Relaxed point defects in BaGa2As2 (P21/c)

Each is one defect in a periodic cell, named by the atoms that it adds and removes. Nearby atoms may have rearranged, and its site needn't be the most stable one. Unless it was free, the lattice is the bulk crystal's, which may come from another functional.

Ba in place of one As atom (As23Ba13Ga24, charge +1), loosely relaxed in r2SCAN+rVV10:
60
Lattice="0 -9.8879 0 -10.7439 0 6.8907 -11.684 0 -6.8893" pbc="T T T"
Ba -13.03 -3.894 -5.425
Ba -11.914 -8.871 -5.147
Ga -9.262 -5.127 -5.087
Ga -9.55 -2.062 -4.265
As -7.414 -8.137 -3.79
As -14.836 -8.166 -3.682
As -11.143 -6.046 -3.662
As -15.6 -3.936 -3.325
As -8.175 -3.898 -3.179
As -11.928 -1.744 -3.131
Ga -9.561 -7.816 -2.644
Ga -17.034 -7.843 -2.527
Ga -9.828 -0.424 -2.346
Ba -15.078 -1.252 -1.998
Ga -17.36 -4.843 -1.776
Ga -10.051 -4.771 -1.776
Ba -6.936 -1.157 -1.772
Ga -18.349 -9.767 -1.653
Ga -3.446 -9.727 -1.639
Ba -6.293 -6.072 -1.468
Ba -13.603 -5.518 -1.544
Ba -12.335 -8.82 -1.399
Ga -18.644 -2.878 -0.881
Ga -3.665 -2.853 -0.92
Ga -11.304 -2.743 -0.887
As -20.129 -8.716 -0.298
As -9.384 -6.798 -0.33
As -16.445 -6.742 -0.337
As -1.593 -6.68 -0.296
As -5.215 -8.809 -0.104
As -2.228 -1.059 0.174
As -9.949 -0.946 0.224
As -5.817 -3.303 0.326
As -17.252 -1.082 0.29
As -20.784 -3.18 0.375
As -13.441 -3.068 0.419
Ga -18.641 -7.028 0.889
Ga -3.706 -7.069 0.952
Ga -11.458 -7.099 1.187
Ba -8.879 -3.889 1.463
Ba -16.416 -3.974 1.601
Ga -19.094 -0.099 1.636
Ga -11.666 -9.704 1.722
Ga -3.999 -0.17 1.687
Ga -5.067 -5.212 1.778
Ba -7.867 -8.867 1.93
Ga -12.705 -5.043 1.863
Ba -15.219 -8.85 1.994
Ga -5.37 -2.13 2.451
Ga -12.812 -1.91 2.541
As -10.675 -8.021 3.347
As -6.867 -6.076 3.256
As -14.45 -5.996 3.364
As -11.399 -3.792 3.582
As -14.951 -1.768 3.771
As -7.466 -1.813 3.777
Ga -12.906 -7.771 4.433
Ba -10.4 -1.042 4.966
Ga -13.152 -4.779 5.121
Ba -9.361 -5.841 5.373

Ba in place of one As atom (As23Ba13Ga24, charge +3), loosely relaxed in r2SCAN+rVV10:
60
Lattice="0 -9.8879 0 -10.7439 0 6.8907 -11.684 0 -6.8893" pbc="T T T"
Ba -13.243 -4.06 -5.203
Ga -9.483 -4.949 -5.066
Ba -11.972 -8.854 -4.89
Ga -9.514 -2.396 -4.188
As -7.543 -8.319 -3.847
As -14.918 -8.087 -3.715
As -11.118 -6.056 -3.532
As -8.019 -3.995 -3.109
As -11.679 -1.882 -3.125
As -15.696 -3.762 -3.045
Ga -17.097 -7.839 -2.558
Ga -9.631 -7.863 -2.526
Ba -14.528 -0.974 -1.918
Ba -7.164 -1.067 -1.815
Ga -10.869 -9.815 -1.677
Ga -18.424 -9.705 -1.708
Ga -17.585 -5.128 -1.68
Ga -9.893 -4.864 -1.71
Ga -3.441 -9.714 -1.599
Ga -17.645 -2.75 -1.601
Ba -6.081 -6.011 -1.514
Ba -13.7 -5.919 -1.46
Ga -11.183 -2.905 -0.869
Ga -3.691 -2.861 -0.887
Ba -20.623 -2.512 -0.484
As -12.706 -8.741 -0.288
As -9.045 -6.785 -0.344
As -1.618 -6.706 -0.289
As -20.287 -9.024 -0.194
As -16.686 -6.835 -0.237
As -5.187 -8.786 -0.118
As -17.087 -1.025 0.079
As -9.747 -1.112 0.228
As -2.183 -1.12 0.25
As -13.36 -3.167 0.348
As -5.849 -3.211 0.328
Ga -11.251 -6.957 0.771
Ga -18.883 -7.044 1.01
Ga -3.76 -6.978 0.992
Ba -8.874 -3.982 1.502
Ba -16.37 -3.897 1.539
Ga -11.6 -0.105 1.527
Ga -19.048 -0.393 1.65
Ga -3.972 -0.102 1.694
Ga -12.493 -5.038 1.804
Ba -7.806 -8.873 1.874
Ga -5.114 -5.04 1.878
Ba -15.165 -8.876 1.951
Ga -5.357 -1.994 2.418
Ga -12.864 -2.081 2.498
As -10.803 -7.971 2.97
As -6.928 -6.09 3.205
As -14.326 -5.958 3.231
As -7.544 -1.737 3.661
As -11.289 -3.768 3.772
As -14.967 -1.758 3.815
Ga -12.926 -7.704 4.35
Ba -10.996 -0.567 4.645
Ga -13.137 -4.77 5.129
Ba -9.469 -6.255 5.299

Ba in place of one As atom (As23Ba13Ga24, charge +5), relaxed in r2SCAN+rVV10:
60
Lattice="0 -9.8879 0 -10.7439 0 6.8907 -11.684 0 -6.8893" pbc="T T T"
Ba -13.511 -4.071 -5.274
Ba -12.078 -8.835 -4.947
Ga -9.163 -5.514 -4.829
As -7.433 -8.085 -3.796
As -14.947 -8.074 -3.742
Ga -9.559 -1.822 -3.711
As -11.189 -6.007 -3.649
As -8.131 -3.808 -3.347
As -11.869 -1.896 -3.212
As -15.753 -3.731 -2.982
Ga -17.122 -7.895 -2.606
Ga -9.641 -7.832 -2.57
Ba -14.653 -0.89 -1.867
Ga -9.942 -4.818 -1.813
Ba -6.974 -0.987 -1.79
Ga -18.448 -9.77 -1.702
Ga -10.903 -9.803 -1.738
Ga -17.619 -5.181 -1.68
Ga -3.403 -9.709 -1.617
Ga -17.693 -2.795 -1.573
Ba -13.646 -5.911 -1.491
Ba -6.06 -5.896 -1.537
Ga -11.228 -2.9 -0.925
Ga -3.731 -2.849 -0.918
As -9.049 -6.73 -0.429
As -12.658 -8.752 -0.303
As -16.579 -6.898 -0.323
As -1.639 -6.681 -0.315
As -20.286 -9.012 -0.177
As -5.178 -8.728 -0.163
Ba -20.368 -2.636 0.062
As -9.723 -1.126 0.089
As -17.171 -1.072 0.184
As -2.236 -1.124 0.241
As -13.345 -3.162 0.322
As -5.887 -3.192 0.36
Ga -18.701 -7.254 0.787
Ga -11.214 -6.966 0.782
Ga -3.78 -6.965 0.971
Ba -16.247 -3.957 1.504
Ba -8.908 -3.974 1.503
Ga -11.538 -0.158 1.515
Ga -4.03 -0.095 1.678
Ba -7.803 -8.923 1.831
Ga -12.487 -5.062 1.797
Ga -18.989 -0.135 1.782
Ba -15.086 -8.898 1.94
Ga -5.168 -5.045 1.907
Ga -12.811 -2.108 2.488
Ga -5.446 -1.978 2.474
As -10.77 -8.052 2.966
As -6.961 -6.135 3.203
As -14.315 -6.006 3.208
As -11.315 -3.813 3.756
As -14.931 -1.761 3.771
As -7.669 -1.797 3.78
Ga -12.891 -7.739 4.338
Ba -10.863 -0.713 4.692
Ga -13.178 -4.773 5.091
Ba -9.524 -6.239 5.226

Ba in place of one As atom (As23Ba13Ga24, charge -1), relaxed in r2SCAN+rVV10:
60
Lattice="0 -9.8879 0 -10.7439 0 6.8907 -11.684 0 -6.8893" pbc="T T T"
Ba -13.01 -3.928 -5.452
Ba -11.922 -8.887 -5.113
Ga -9.246 -5.116 -5.11
Ga -9.551 -2.065 -4.271
As -7.397 -8.171 -3.806
As -14.846 -8.2 -3.669
As -11.119 -6.038 -3.681
As -15.562 -3.979 -3.33
As -8.138 -3.897 -3.218
As -11.915 -1.799 -3.179
Ga -9.564 -7.813 -2.641
Ga -17.04 -7.855 -2.52
Ga -9.831 -0.434 -2.339
Ba -15.078 -1.274 -2.013
Ga -17.342 -4.847 -1.785
Ga -10.009 -4.756 -1.786
Ba -6.941 -1.185 -1.756
Ga -18.357 -9.779 -1.662
Ga -3.46 -9.737 -1.664
Ba -6.28 -6.084 -1.508
Ba -12.365 -8.916 -1.346
Ba -13.438 -5.41 -1.346
Ga -18.648 -2.892 -0.895
Ga -3.716 -2.907 -0.91
Ga -11.289 -2.692 -0.896
As -9.39 -6.771 -0.364
As -20.127 -8.709 -0.291
As -16.436 -6.738 -0.346
As -1.618 -6.747 -0.289
As -5.238 -8.831 -0.099
As -2.251 -1.09 0.154
As -9.894 -0.964 0.24
As -5.886 -3.351 0.339
As -17.264 -1.092 0.276
As -20.779 -3.182 0.351
As -13.425 -2.773 0.433
Ga -18.626 -7.025 0.89
Ga -3.723 -7.109 0.973
Ga -11.731 -7.028 1.045
Ba -9.034 -3.967 1.519
Ba -16.349 -3.951 1.577
Ga -19.1 -0.114 1.633
Ga -11.746 -9.749 1.681
Ga -4.008 -0.205 1.683
Ga -5.071 -5.231 1.779
Ba -15.12 -8.876 1.897
Ba -7.933 -8.839 1.909
Ga -12.546 -4.825 1.925
Ga -5.376 -2.17 2.444
Ga -12.692 -1.923 2.686
As -10.743 -7.925 3.209
As -6.871 -6.087 3.265
As -14.41 -5.985 3.295
As -14.942 -1.798 3.779
As -7.473 -1.817 3.761
As -11.35 -3.755 3.877
Ga -12.917 -7.771 4.387
Ba -10.407 -0.907 4.96
Ga -13.186 -4.844 5.142
Ba -9.373 -5.88 5.381

Ba in place of one As atom (As23Ba13Ga24, charge -3), loosely relaxed in r2SCAN+rVV10:
60
Lattice="0 -9.8879 0 -10.7439 0 6.8907 -11.684 0 -6.8893" pbc="T T T"
Ga -9.596 -4.904 -5.369
Ba -13.005 -4.182 -5.152
Ba -11.908 -8.929 -4.827
Ga -9.695 -2.334 -4.591
As -14.919 -8.074 -3.731
As -7.397 -8.141 -3.716
As -11.06 -6.137 -3.462
As -8.093 -3.957 -3.353
As -15.558 -3.857 -3.346
As -11.707 -1.8 -3.021
Ga -17.074 -7.873 -2.454
Ga -9.513 -7.845 -2.457
Ba -7.278 -1.137 -1.986
Ba -14.752 -1.041 -1.988
Ga -9.81 -4.809 -1.778
Ga -3.412 -9.776 -1.666
Ga -17.269 -4.735 -1.735
Ga -18.418 -9.86 -1.573
Ga -10.825 -9.805 -1.639
Ba -6.118 -5.99 -1.536
Ba -13.728 -5.895 -1.523
Ga -11.126 -2.877 -0.855
Ga -3.573 -2.901 -0.902
Ga -18.606 -2.948 -0.594
As -12.696 -8.726 -0.35
As -1.572 -6.882 -0.288
As -16.606 -6.764 -0.264
As -9.028 -6.727 -0.257
As -5.221 -8.919 -0.22
As -20.271 -9.037 -0.125
As -2.062 -1.136 0.134
As -5.781 -3.189 0.292
As -13.378 -3.078 0.269
As -9.688 -1.083 0.303
As -17.083 -1.026 0.28
Ga -11.315 -6.863 0.691
Ga -3.771 -7.126 0.895
Ga -18.856 -7.026 1.047
Ga -11.57 -9.86 1.514
Ba -16.327 -3.956 1.531
Ba -8.691 -3.944 1.552
Ga -5.025 -5.127 1.744
Ga -12.561 -4.97 1.703
Ga -19.025 -0.298 1.739
Ga -3.957 -0.221 1.664
Ba -15.211 -8.789 1.917
Ba -7.657 -8.952 2.012
Ga -12.861 -1.961 2.434
Ga -5.506 -2.046 2.582
As -10.749 -7.79 2.898
As -6.793 -6.043 3.298
As -14.263 -5.896 3.31
As -11.272 -3.707 3.455
As -14.95 -1.806 3.782
As -7.754 -1.88 4.034
Ga -12.901 -7.721 4.309
Ba -10.773 -0.324 4.625
Ga -12.898 -4.776 5.172
Ba -9.219 -6.251 5.448
Ba -10.019 -2.916 6.236

Ba in place of one As atom (As23Ba13Ga24, charge +2, atomic moments summing to 0.5 μB), loosely relaxed in r2SCAN+rVV10:
60
Lattice="0 -9.8879 0 -10.7439 0 6.8907 -11.684 0 -6.8893" pbc="T T T"
Ba -13.05 -3.92 -5.442
Ba -11.974 -8.882 -5.153
Ga -9.243 -5.125 -5.064
Ga -9.562 -2.121 -4.279
As -7.36 -8.108 -3.781
As -14.863 -8.15 -3.692
As -11.122 -6.091 -3.662
As -15.611 -3.914 -3.339
As -8.187 -3.891 -3.137
As -11.942 -1.784 -3.139
Ga -9.513 -7.784 -2.653
Ga -17.046 -7.847 -2.515
Ga -9.952 -0.376 -2.428
Ba -15.097 -1.212 -1.99
Ga -17.349 -4.846 -1.782
Ga -10.061 -4.801 -1.756
Ba -6.959 -1.125 -1.839
Ga -18.367 -9.769 -1.618
Ga -3.432 -9.74 -1.641
Ba -13.621 -5.476 -1.563
Ba -12.403 -8.787 -1.399
Ba -6.256 -6.06 -1.443
Ga -18.631 -2.879 -0.872
Ga -3.688 -2.855 -0.918
Ga -11.322 -2.773 -0.895
As -16.432 -6.751 -0.336
As -9.376 -6.82 -0.326
As -1.592 -6.684 -0.305
As -20.133 -8.739 -0.224
As -5.212 -8.82 -0.127
As -9.924 -0.936 0.107
As -2.242 -1.083 0.183
As -5.847 -3.272 0.316
As -17.255 -1.095 0.328
As -20.781 -3.16 0.39
As -13.441 -3.052 0.425
Ga -3.718 -7.07 0.935
Ga -18.619 -7.022 0.898
Ga -11.435 -7.078 1.213
Ba -8.877 -3.884 1.466
Ba -16.412 -3.996 1.61
Ga -11.626 -9.702 1.704
Ga -4.008 -0.167 1.682
Ga -19.059 -0.09 1.691
Ga -5.076 -5.197 1.766
Ba -7.834 -8.886 1.926
Ga -12.706 -5.029 1.87
Ba -15.161 -8.86 1.982
Ga -5.388 -2.116 2.447
Ga -12.777 -1.913 2.544
As -10.64 -8.026 3.35
As -6.866 -6.081 3.256
As -14.436 -6.014 3.36
As -11.392 -3.8 3.598
As -14.933 -1.773 3.761
As -7.475 -1.813 3.795
Ga -12.887 -7.784 4.428
Ba -10.412 -1.032 4.978
Ga -13.164 -4.78 5.12
Ba -9.349 -5.845 5.396

Ba in place of one As atom (As23Ba13Ga24, charge +4, atomic moments summing to 0.5 μB), relaxed in r2SCAN+rVV10:
60
Lattice="0 -9.8879 0 -10.7439 0 6.8907 -11.684 0 -6.8893" pbc="T T T"
Ba -13.532 -4.056 -5.258
Ba -12.034 -8.841 -4.96
Ga -9.073 -5.592 -4.787
As -7.487 -8.052 -3.826
As -14.919 -8.082 -3.748
As -11.184 -5.971 -3.683
Ga -9.474 -1.715 -3.607
As -8.119 -3.82 -3.364
As -11.853 -1.89 -3.244
As -15.762 -3.733 -2.969
Ga -17.102 -7.907 -2.62
Ga -9.684 -7.825 -2.567
Ba -14.615 -0.904 -1.874
Ga -9.936 -4.785 -1.836
Ga -18.44 -9.784 -1.727
Ga -10.924 -9.823 -1.746
Ba -6.982 -0.977 -1.747
Ga -3.395 -9.712 -1.625
Ba -6.097 -5.896 -1.558
Ga -17.652 -5.182 -1.647
Ga -17.708 -2.79 -1.566
Ba -13.621 -5.918 -1.499
Ga -11.235 -2.865 -0.951
Ga -3.731 -2.85 -0.926
As -9.072 -6.722 -0.431
As -12.686 -8.745 -0.269
As -16.566 -6.908 -0.339
As -1.633 -6.673 -0.311
As -20.289 -9.011 -0.249
As -5.164 -8.715 -0.157
As -9.752 -1.106 0.113
Ba -20.354 -2.745 0.236
As -17.158 -1.07 0.166
As -2.226 -1.123 0.225
As -13.348 -3.169 0.32
As -5.875 -3.204 0.364
Ga -18.729 -7.268 0.702
Ga -11.228 -6.972 0.798
Ga -3.771 -6.955 0.976
Ba -16.244 -3.957 1.51
Ba -8.92 -3.973 1.481
Ga -11.564 -0.148 1.533
Ga -19.012 -0.147 1.736
Ga -4.015 -0.098 1.675
Ba -7.811 -8.913 1.832
Ga -12.5 -5.063 1.79
Ga -5.162 -5.047 1.921
Ba -15.135 -8.888 1.951
Ga -12.831 -2.098 2.492
Ga -5.444 -1.978 2.473
As -10.763 -8.058 2.981
As -6.956 -6.137 3.208
As -14.319 -6.011 3.218
As -11.327 -3.813 3.735
As -14.953 -1.758 3.77
As -7.664 -1.81 3.767
Ga -12.882 -7.745 4.341
Ba -10.813 -0.752 4.698
Ga -13.175 -4.774 5.092
Ba -9.537 -6.213 5.208

Ba in place of one As atom (As23Ba13Ga24, charge -2, atomic moments summing to 0.4 μB), loosely relaxed in r2SCAN+rVV10:
60
Lattice="0 -9.8879 0 -10.7439 0 6.8907 -11.684 0 -6.8893" pbc="T T T"
Ga -9.503 -4.857 -5.343
Ba -12.81 -3.983 -5.294
Ba -11.912 -8.912 -4.85
Ga -9.663 -2.325 -4.489
As -7.417 -8.166 -3.751
As -14.98 -8.161 -3.746
As -11.035 -6.111 -3.533
As -15.412 -3.945 -3.497
As -8.081 -3.963 -3.292
As -11.693 -1.776 -3.011
Ga -9.516 -7.824 -2.475
Ga -17.098 -7.812 -2.419
Ba -14.764 -1.134 -1.967
Ba -7.298 -1.114 -1.974
Ga -9.834 -4.819 -1.767
Ga -17.089 -4.739 -1.777
Ga -18.373 -9.819 -1.584
Ga -10.817 -9.776 -1.638
Ga -3.543 -9.716 -1.61
Ba -13.654 -5.931 -1.585
Ba -6.172 -6.033 -1.544
Ga -11.133 -2.878 -0.858
Ga -3.62 -2.884 -0.87
Ga -18.258 -2.858 -0.743
Ba -21.243 -2.808 -0.716
As -12.718 -8.756 -0.356
As -20.401 -9.279 -0.256
As -5.351 -8.905 -0.17
As -1.636 -6.791 -0.245
As -16.538 -6.716 -0.249
As -9.074 -6.728 -0.242
As -5.839 -3.237 0.247
As -13.39 -3.156 0.255
As -9.704 -1.081 0.308
As -2.258 -1.064 0.275
As -17.017 -0.92 0.308
Ga -11.335 -6.929 0.758
Ga -3.83 -7.127 0.914
Ga -18.824 -7.023 1.014
Ga -11.616 -0.038 1.5
Ba -16.327 -3.921 1.566
Ba -8.738 -3.944 1.57
Ga -5.079 -5.165 1.719
Ga -12.571 -5.017 1.735
Ga -19.052 -0.316 1.686
Ga -4.111 -0.173 1.695
Ba -15.159 -8.735 1.934
Ba -7.762 -8.866 2.07
Ga -12.912 -2.027 2.394
Ga -5.353 -2.18 2.474
As -10.839 -7.899 2.973
As -14.309 -5.853 3.349
As -6.813 -5.97 3.371
As -11.307 -3.736 3.521
As -14.954 -1.779 3.81
As -7.406 -1.874 3.852
Ga -12.979 -7.658 4.384
Ba -11.138 -0.484 4.649
Ga -12.899 -4.706 5.221
Ba -9.283 -6.34 5.522

Ga in place of one Ba atom (As24Ba11Ga25, charge +1), loosely relaxed in r2SCAN+rVV10:
60
Lattice="0 -9.8879 0 -10.7439 0 6.8907 -11.684 0 -6.8893" pbc="T T T"
Ba -12.975 -3.811 -5.365
Ga -9.211 -5.134 -5.21
Ga -12.618 -7.683 -5.03
Ga -9.586 -2.084 -4.375
As -14.825 -8.117 -3.867
As -7.382 -8.12 -3.773
As -11.029 -6.212 -3.831
As -8.179 -3.951 -3.259
As -15.536 -3.869 -3.271
As -11.71 -1.7 -3.15
Ga -9.553 -7.878 -2.579
Ga -17.059 -7.787 -2.451
Ba -7.275 -1.071 -1.97
Ba -14.644 -0.996 -1.96
Ga -10.898 -9.727 -1.701
Ga -17.307 -4.798 -1.748
Ga -9.904 -4.834 -1.726
Ga -18.348 -9.786 -1.596
Ga -3.419 -9.782 -1.626
Ba -6.155 -5.961 -1.528
Ba -13.51 -5.928 -1.518
Ga -11.251 -2.843 -0.97
Ga -18.597 -2.864 -0.883
Ga -3.698 -2.759 -0.809
As -16.456 -6.702 -0.293
As -9.095 -6.724 -0.331
As -1.747 -6.69 -0.269
As -5.289 -8.864 -0.245
As -20.134 -8.814 -0.168
As -12.676 -8.802 -0.209
As -17.144 -1.094 0.245
As -9.742 -1.129 0.192
As -20.771 -3.201 0.304
As -13.355 -3.188 0.342
As -5.868 -3.155 0.329
As -2.223 -1.004 0.287
Ga -18.635 -7.074 0.888
Ga -11.227 -7.04 0.929
Ga -3.954 -7.044 0.893
Ba -16.293 -3.949 1.556
Ba -8.806 -3.924 1.582
Ga -4.079 -0.149 1.643
Ga -19.002 -0.154 1.676
Ga -11.52 -0.162 1.656
Ga -12.493 -5.089 1.814
Ga -5.105 -5.066 1.811
Ba -15.17 -8.891 1.944
Ba -7.74 -8.897 1.94
Ga -12.806 -2.092 2.542
Ga -5.358 -2.083 2.56
As -10.693 -8.129 3.138
As -14.281 -6.035 3.317
As -6.861 -6.043 3.319
As -11.304 -3.835 3.671
As -14.962 -1.824 3.808
As -7.484 -1.778 3.812
Ga -12.837 -7.852 4.381
Ga -13.174 -4.65 5.058
Ba -10.459 -0.965 5.105
Ba -9.417 -6.022 5.418

Ga in place of one Ba atom (As24Ba11Ga25, charge -1), relaxed in r2SCAN+rVV10:
60
Lattice="0 -9.8879 0 -10.7439 0 6.8907 -11.684 0 -6.8893" pbc="T T T"
Ga -12.08 -8.448 -5.323
Ba -12.993 -3.909 -5.346
Ga -9.264 -5.109 -5.095
Ga -9.548 -2.076 -4.344
As -14.885 -8.065 -3.774
As -7.399 -8.098 -3.75
As -11.087 -6.166 -3.73
As -8.099 -3.897 -3.228
As -15.563 -3.836 -3.247
As -11.697 -1.737 -3.143
Ga -9.593 -7.854 -2.572
Ga -17.063 -7.782 -2.55
Ba -14.623 -0.98 -1.975
Ba -7.237 -1.024 -1.933
Ga -9.924 -4.854 -1.814
Ga -17.359 -4.793 -1.775
Ga -10.896 -9.74 -1.716
Ga -3.411 -9.758 -1.618
Ga -18.415 -9.699 -1.636
Ba -13.559 -5.956 -1.528
Ba -6.124 -5.933 -1.483
Ga -11.199 -2.873 -0.962
Ga -18.633 -2.838 -0.902
Ga -3.711 -2.814 -0.855
As -16.55 -6.712 -0.32
As -9.08 -6.724 -0.322
As -1.623 -6.719 -0.276
As -12.676 -8.805 -0.203
As -5.236 -8.805 -0.195
As -20.221 -8.808 -0.085
As -9.734 -1.096 0.203
As -17.177 -1.038 0.187
As -20.784 -3.178 0.338
As -13.337 -3.178 0.332
As -5.891 -3.125 0.347
As -2.242 -1.049 0.283
Ga -18.702 -7.032 0.929
Ga -11.223 -7.031 0.928
Ga -3.803 -7.007 0.939
Ba -16.318 -3.914 1.52
Ba -8.869 -3.93 1.522
Ga -11.518 -0.151 1.668
Ga -18.988 -0.14 1.699
Ga -4.049 -0.094 1.697
Ga -12.528 -5.087 1.806
Ga -5.083 -5.044 1.79
Ba -15.191 -8.856 1.937
Ba -7.749 -8.865 1.936
Ga -12.819 -2.082 2.546
Ga -5.371 -2.033 2.563
As -10.705 -8.117 3.146
As -14.327 -6.019 3.28
As -6.881 -6.002 3.256
As -11.354 -3.849 3.682
As -14.977 -1.774 3.785
As -7.541 -1.77 3.797
Ga -12.861 -7.808 4.398
Ga -13.175 -4.763 5.137
Ba -10.498 -0.987 5.088
Ba -9.384 -5.979 5.415

Ga in place of one As atom (As23Ba12Ga25, charge +2), relaxed in r2SCAN+rVV10:
60
Lattice="0 -9.8879 0 -10.7439 0 6.8907 -11.684 0 -6.8893" pbc="T T T"
Ba -13.073 -3.998 -5.363
Ga -9.445 -5.151 -5.006
Ba -11.966 -8.871 -4.949
Ga -9.661 -2.14 -4.136
As -7.583 -8.225 -3.824
As -14.907 -8.086 -3.752
As -11.156 -6.055 -3.531
As -15.54 -3.852 -3.281
As -8.141 -3.873 -3.225
As -11.791 -1.827 -3.065
Ga -17.076 -7.769 -2.561
Ga -9.673 -7.841 -2.493
Ga -17.341 -4.812 -1.87
Ba -14.715 -1.013 -1.917
Ba -7.124 -1.006 -1.834
Ga -3.364 -9.766 -1.663
Ga -18.379 -9.701 -1.711
Ga -9.931 -4.815 -1.709
Ga -10.935 -9.773 -1.627
Ba -6.127 -5.996 -1.516
Ba -13.667 -5.936 -1.46
Ga -18.569 -2.774 -1.12
Ga -3.663 -2.87 -0.92
Ga -11.208 -2.864 -0.844
As -16.657 -6.667 -0.306
As -9.088 -6.747 -0.324
As -1.559 -6.73 -0.331
As -20.218 -8.82 -0.239
As -12.741 -8.81 -0.194
As -5.156 -8.806 -0.209
As -17.199 -1.05 0.165
As -9.729 -1.076 0.216
As -2.167 -1.105 0.196
As -5.831 -3.185 0.284
As -13.359 -3.158 0.359
Ga -20.411 -3.089 0.419
Ga -18.769 -7.093 0.899
Ga -11.267 -7.025 0.891
Ga -3.721 -7.027 0.902
Ba -16.336 -3.89 1.527
Ba -8.82 -3.932 1.498
Ga -19.096 -0.264 1.546
Ga -5.017 -5.079 1.739
Ga -11.544 -0.132 1.657
Ga -3.983 -0.131 1.654
Ga -12.549 -5.079 1.798
Ba -7.734 -8.828 1.89
Ba -15.218 -8.873 1.965
Ga -5.306 -2.067 2.46
Ga -12.815 -2.089 2.553
As -10.703 -8.073 3.095
As -6.834 -6.008 3.181
As -14.348 -6.021 3.256
As -11.328 -3.861 3.672
As -7.473 -1.733 3.653
As -14.965 -1.791 3.778
Ga -12.851 -7.792 4.346
Ba -10.468 -0.943 4.848
Ga -13.138 -4.819 5.11
Ba -9.375 -5.975 5.279

Ga in place of one As atom (As23Ba12Ga25, charge -2), relaxed in r2SCAN+rVV10:
60
Lattice="0 -9.8879 0 -10.7439 0 6.8907 -11.684 0 -6.8893" pbc="T T T"
Ba -12.901 -3.905 -5.383
Ga -9.394 -4.998 -5.183
Ba -11.88 -8.928 -4.96
Ga -9.635 -2.165 -4.459
As -14.903 -8.108 -3.784
As -7.418 -8.099 -3.724
As -11.065 -6.089 -3.592
As -15.493 -3.886 -3.332
As -8.109 -3.882 -3.213
As -11.72 -1.777 -3.052
Ga -17.06 -7.789 -2.506
Ga -9.569 -7.824 -2.495
Ba -7.28 -1.052 -1.96
Ba -14.715 -1.048 -1.942
Ga -9.893 -4.819 -1.77
Ga -17.302 -4.711 -1.783
Ga -18.341 -9.763 -1.652
Ga -3.439 -9.758 -1.685
Ga -10.879 -9.766 -1.633
Ba -13.626 -5.961 -1.524
Ba -6.141 -5.961 -1.525
Ga -18.71 -2.853 -0.869
Ga -11.192 -2.877 -0.875
Ga -3.656 -2.862 -0.918
As -16.565 -6.704 -0.303
As -9.09 -6.725 -0.275
As -1.612 -6.743 -0.314
As -20.158 -8.834 -0.211
As -12.709 -8.817 -0.214
As -5.249 -8.834 -0.223
Ga -20.916 -3.137 0.202
As -2.224 -1.055 0.176
As -17.151 -1.033 0.22
As -13.388 -3.166 0.313
As -5.829 -3.173 0.288
As -9.73 -1.09 0.266
Ga -11.277 -7.026 0.903
Ga -3.783 -7.046 0.894
Ga -18.768 -6.993 0.982
Ba -16.429 -3.932 1.504
Ba -8.778 -3.93 1.519
Ga -4.026 -0.139 1.638
Ga -19.015 -0.179 1.684
Ga -11.56 -0.13 1.676
Ga -12.574 -5.081 1.751
Ga -5.052 -5.097 1.757
Ba -15.239 -8.833 1.935
Ba -7.719 -8.846 1.96
Ga -12.855 -2.093 2.521
Ga -5.302 -2.09 2.489
As -10.733 -8.089 3.116
As -14.353 -5.991 3.265
As -6.838 -5.998 3.27
As -11.347 -3.884 3.581
As -7.426 -1.788 3.738
As -15.003 -1.803 3.768
Ga -12.89 -7.798 4.358
Ba -10.43 -1.071 4.929
Ga -13.106 -4.802 5.114
Ba -9.367 -5.949 5.398

Ga in place of one As atom (As23Ba12Ga25, charge +1, atomic moments summing to 0.5 μB), relaxed in r2SCAN+rVV10:
60
Lattice="0 -9.8879 0 -10.7439 0 6.8907 -11.684 0 -6.8893" pbc="T T T"
Ba -13.041 -3.992 -5.379
Ba -11.955 -8.87 -4.945
Ga -9.398 -5.095 -4.943
Ga -9.587 -2.181 -4.244
As -14.914 -8.081 -3.755
As -7.529 -8.14 -3.806
As -11.143 -6.064 -3.524
As -15.532 -3.865 -3.291
As -8.106 -3.884 -3.14
As -11.742 -1.836 -3.095
Ga -17.081 -7.754 -2.547
Ga -9.646 -7.842 -2.487
Ga -17.353 -4.763 -1.857
Ba -14.691 -1.039 -1.936
Ba -7.172 -1.002 -1.869
Ga -10.92 -9.797 -1.65
Ga -3.382 -9.769 -1.67
Ga -18.364 -9.699 -1.689
Ga -9.932 -4.825 -1.696
Ba -6.115 -5.996 -1.506
Ba -13.663 -5.94 -1.466
Ga -18.62 -2.755 -1.035
Ga -11.218 -2.866 -0.858
Ga -3.654 -2.862 -0.925
As -9.083 -6.753 -0.307
As -1.584 -6.735 -0.33
As -16.654 -6.645 -0.305
As -20.197 -8.81 -0.208
As -12.734 -8.821 -0.216
As -5.179 -8.826 -0.205
As -9.734 -1.084 0.222
As -2.164 -1.09 0.189
As -17.18 -1.034 0.174
Ga -20.595 -3.205 0.319
As -13.383 -3.165 0.34
As -5.822 -3.167 0.283
Ga -18.763 -7.058 0.907
Ga -11.268 -7.036 0.888
Ga -3.747 -7.035 0.898
Ba -16.39 -3.887 1.53
Ba -8.798 -3.92 1.486
Ga -19.05 -0.229 1.61
Ga -5.031 -5.076 1.739
Ga -11.553 -0.137 1.652
Ga -3.982 -0.13 1.656
Ga -12.551 -5.084 1.774
Ba -7.732 -8.831 1.906
Ba -15.217 -8.862 1.955
Ga -12.837 -2.089 2.532
Ga -5.293 -2.071 2.468
As -10.719 -8.094 3.098
As -14.35 -6.016 3.247
As -6.846 -5.992 3.201
As -11.337 -3.865 3.62
As -7.448 -1.734 3.676
As -14.98 -1.794 3.772
Ga -12.866 -7.799 4.349
Ba -10.442 -0.997 4.863
Ga -13.13 -4.813 5.095
Ba -9.411 -5.983 5.287
